Relaxed structures: Pm-3m MgAg(110) on F-43m CdTe(110)

2 cells of MgAg(110) on 1 of CdTe(110), with [1-10] along [1-10]; the film is strained by −0.7% and −0.7% in the plane and +0.5% along its normal. The learned potential PET-MAD placed the film on the substrate, for up to three pairs of terminations. DFT then relaxed up to 6 Å on each side of the interface, with the rest of the substrate held and the rest of the film rigid, and the same atoms of each slab alone.

The slab of F-43m CdTe(110) alone (10 Cd and 10 Te atoms), relaxed in r2SCAN+rVV10:
20
Lattice="4.6152 0 0 0 6.5269 0 0 0 34.56" pbc="T T F"
Te 4.613 5.041 6.701
Cd 2.304 3.733 7.507
Cd 4.614 6.459 9.121
Te 2.305 1.579 9.249
Cd 2.308 3.264 11.511
Te 0 4.895 11.511
Cd 0 0 13.819
Te 2.308 1.632 13.819
Cd 2.308 3.264 16.127
Te 0 4.895 16.127
Cd 0 0 18.434
Te 2.308 1.632 18.434
Cd 2.308 3.264 20.742
Te 0 4.895 20.742
Cd 0 0 23.049
Te 2.308 1.632 23.049
Te 4.612 4.84 25.307
Cd 2.305 3.198 25.441
Cd 4.614 0.477 27.039
Te 2.305 1.776 27.859

The strained slab of Pm-3m MgAg(110) alone (10 Ag and 10 Mg atoms), relaxed in r2SCAN+rVV10:
20
Lattice="4.6152 0 0 0 6.5269 0 0 0 23.04" pbc="T T F"
Mg 2.317 3.247 6.742
Mg 2.317 6.511 6.742
Ag 0.009 1.615 6.955
Ag 0.009 4.879 6.955
Ag 2.319 1.616 9.141
Ag 2.319 4.879 9.141
Mg 0.011 3.248 9.199
Mg 0.011 6.511 9.199
Ag 0.011 1.616 11.527
Mg 2.319 3.248 11.527
Ag 0.011 4.879 11.527
Mg 2.319 6.511 11.527
Mg 0.011 3.247 13.801
Mg 0.011 6.51 13.801
Ag 2.32 1.616 13.878
Ag 2.32 4.88 13.878
Ag 0.007 1.615 16.03
Ag 0.007 4.879 16.03
Mg 2.315 3.247 16.254
Mg 2.315 6.51 16.254
